Computed properties of Sb5Se2 (I4/mmm)

Sb5Se2 was built from Nb5Se2 (I4/mmm; itself a constructed crystal) by replacing Nb by Sb.

rVV10: plane-wave DFT, gave the structure
HSE12: hybrid DFT, at the rVV10 geometry
r2SCAN+D3(BJ): meta-GGA DFT, relaxed for itself

Computing times, on virtual CPUs of a shared AMD EPYC server
Method | k-points | One run
rVV10 | 11×11×11 | 92 s on 1 CPU
r2SCAN+D3(BJ) | 11×11×11 | 86 s on 1 CPU
HSE12 | 9×9×9 | 47 s on 16 CPUs
One run is the wall time to compute the 7-atom cell from scratch, at fixed geometry with those k-points, plus any analysis of its bands, orbitals and charges, which differs between methods.

An atom moved by 1.1 Å as the cell relaxed, so its bonds may not be those that it was built with. The cell's proportions changed by 23% as it relaxed. A machine-learned potential finds that this structure, once disturbed, distorts and gains at least 97 meV per atom. rVV10: This metal's shear constants change too much with the k-mesh or smearing to give. HSE12 tends to make a metal's bands too wide and its moments too large, so a GGA is often nearer to measurement. HSE12 is a refit of the screened hybrid HSE06, with more exact exchange. The density of states is a broadened average over interpolated bands, and can be 20% or more from the value at the Fermi level itself. The geometry comes from the rVV10 functional, which tends to make lattice constants too large, by up to about 3%.

Method | Formation energy (eV/atom) | Volume per atom (Å³) | Density of states at E_F (states/eV per atom) | Highest phonon at Γ (cm⁻¹)
rVV10 | 0.140 | 30.46 | 0.57 | 147
HSE12 | n/a | n/a | 0.48 | n/a
r2SCAN+D3(BJ) | 0.183 | 28.53 | 0.47 | 169

It has no band gap in rVV10, and the states at the Fermi level are mainly Sb p. It has none in HSE12 either. With 15×15×15 k-points in place of 11×11×11, rVV10 gives a density of states at E_F of 0.62 states/eV per atom.

At 0 K, rVV10 finds it unstable, with imaginary vibration at the zone centre (down to 80i cm⁻¹). In rVV10 it is unstable against its elements.

The crystal is tetragonal (I4/mmm). Its primitive cell in POSCAR format:
Sb5Se2
1.0
0 -4.2084 0
-4.2084 0 0
2.1042 -2.1042 -12.0408
Se Sb
2 5
Direct
0.2996 0.7004 0.4007
0.7004 0.2996 0.5993
0 0 0
0.1836 0.8164 0.6329
0.8164 0.1836 0.3671
0.4394 0.5606 0.1212
0.5606 0.4394 0.8788